Relaxed structures: P63/mmc Ru(10-11) on P63mc ZnO(10-10)

4 cells of Ru(10-11) on 3 of ZnO(10-10), with [1-210] along [0001]; the film is strained by −0.4% and −3.6% in the plane and +1.5% along its normal. The learned potential PET-MAD placed the film on the substrate, for up to three pairs of terminations. DFT then relaxed up to 6 Å on each side of the interface, with the rest of the substrate held and the rest of the film rigid, and the same atoms of each slab alone.

The strained slab of P63/mmc Ru(10-11) alone (Ru48), relaxed in r2SCAN+rVV10:
48
Lattice="0 5.2019 0 -9.6961 0 0 0 0 24" pbc="T T F"
Ru -7.03 0.564 6.752
Ru -2.182 1.864 6.752
Ru -7.03 3.165 6.752
Ru -2.182 4.465 6.752
Ru -4.409 0.564 7.041
Ru -9.257 1.864 7.041
Ru -4.409 3.165 7.041
Ru -9.257 4.465 7.041
Ru -1.063 0.564 8.727
Ru -5.911 1.864 8.727
Ru -1.063 3.165 8.727
Ru -5.911 4.465 8.727
Ru -8.143 0.564 9.026
Ru -3.295 1.864 9.026
Ru -8.143 3.165 9.026
Ru -3.295 4.465 9.026
Ru -4.765 0.564 10.804
Ru -9.613 1.864 10.804
Ru -4.765 3.165 10.804
Ru -9.613 4.465 10.804
Ru -2.162 0.564 11.144
Ru -7.01 1.864 11.144
Ru -2.162 3.165 11.144
Ru -7.01 4.465 11.144
Ru -8.475 0.564 12.869
Ru -3.627 1.865 12.869
Ru -8.475 3.165 12.869
Ru -3.627 4.465 12.869
Ru -5.877 0.564 13.192
Ru -1.029 1.864 13.192
Ru -5.877 3.165 13.192
Ru -1.029 4.465 13.192
Ru -2.509 0.562 14.972
Ru -7.357 1.862 14.972
Ru -2.509 3.163 14.972
Ru -7.357 4.463 14.972
Ru -9.601 0.562 15.266
Ru -4.753 1.863 15.266
Ru -9.601 3.163 15.266
Ru -4.753 4.464 15.266
Ru -6.266 0.562 16.991
Ru -1.418 1.863 16.991
Ru -6.266 3.163 16.991
Ru -1.418 4.464 16.991
Ru -3.659 0.562 17.251
Ru -8.507 1.862 17.251
Ru -3.659 3.163 17.251
Ru -8.507 4.463 17.251
